Computed properties of MnReIr8 (P4/m)

This crystal was modelled from MnIr4 (I4/m; itself a constructed crystal) by replacing 50% of the Mn by Re in an ordered pattern.

Method
Our DFT code relaxed the cell in r2SCAN, with our DFT code's soft PAW datasets, plane waves to 500 eV, Gaussian smearing of 0.1 eV. A copy was also relaxed with the hybrid HSE06 (our DFT code) and PBEsol (our DFT code).

Computing times, on virtual CPUs of a shared AMD EPYC server
Method | k-points | One run
r2SCAN (our DFT code) | 8×5×5 | 1.8 min on 1 CPU
PBEsol (our DFT code) | 8×5×5 | 65 s on 1 CPU
r2SCAN+SOC (VASP) | 8×5×5 | not given
TASK (VASP) | 8×5×5 | not given
LAK (VASP) | 8×5×5 | not given
HSE06 (our DFT code) | 8×5×5 | 64 s on 12 CPUs
PBEsol+DMFT (w2dynamics) | 10×6×6 | not given
One run is the wall time to compute the 10-atom cell from scratch, at fixed geometry with those k-points, plus any analysis of its bands, orbitals and charges, which differs between methods. DMFT's k-points and times are for primitive cells, which can have fewer atoms, and one run covers its bands and all the iterations of its loop.

r2SCAN tends to overstate a metal's moments. The formation energy's elemental references include antiferromagnetic fcc Mn. HSE06 tends to make a metal's bands too wide and its moments too large, so a GGA is often nearer to measurement. Bulk MnReIr8 was computed with parallel spins. At its relaxed geometry under PBEsol, the lower of two antiparallel starts ends within 15 meV per magnetic atom, so the true order is left open. That test may not hold for r2SCAN, which finds much larger moments.

Structure
The crystal is tetragonal (P4/m). Its primitive cell in extended XYZ format, in Å:
10
Lattice="0 0 -3.849 0 6.0702 0 6.0702 0 0" pbc="T T T"
Re 0 0 0
Mn 3.035 3.035 -1.925
Ir 2.393 1.208 0
Ir 5.483 4.268 -1.925
Ir 0.587 1.802 -1.925
Ir 3.677 4.862 0
Ir 1.208 3.677 0
Ir 4.268 0.587 -1.925
Ir 1.802 5.483 -1.925
Ir 4.862 2.393 0

Stability
At 0 K, PBEsol finds no imaginary vibration at the zone centre.

Properties
Property | Method and value
Formation energy (eV/atom) | r2SCAN gives −0.138, HSE06 gives −0.141, PBEsol gives −0.098
Spin moment per atom (μB) | r2SCAN gives 0.34, HSE06 gives 0.38, PBEsol gives 0.22
Volume per atom (Å³) | r2SCAN gives 14.18, HSE06 gives 14.10, PBEsol gives 13.86
Bulk modulus (GPa) | r2SCAN gives 329, PBEsol gives 346

It has no band gap in r2SCAN, and the states at the Fermi level are mainly Ir d. It has none in HSE06 either. Dynamical mean-field theory (PBEsol+DMFT in w2dynamics; U = 6 eV and J = 0.76 eV on Mn d) describes the paramagnet at 600 K. Such results depend on U and J. The paramagnet is a metal whose carriers scatter off the localised d electrons of Mn, so no mass enhancement is given. It has unscreened d moments of up to 2.9 μB.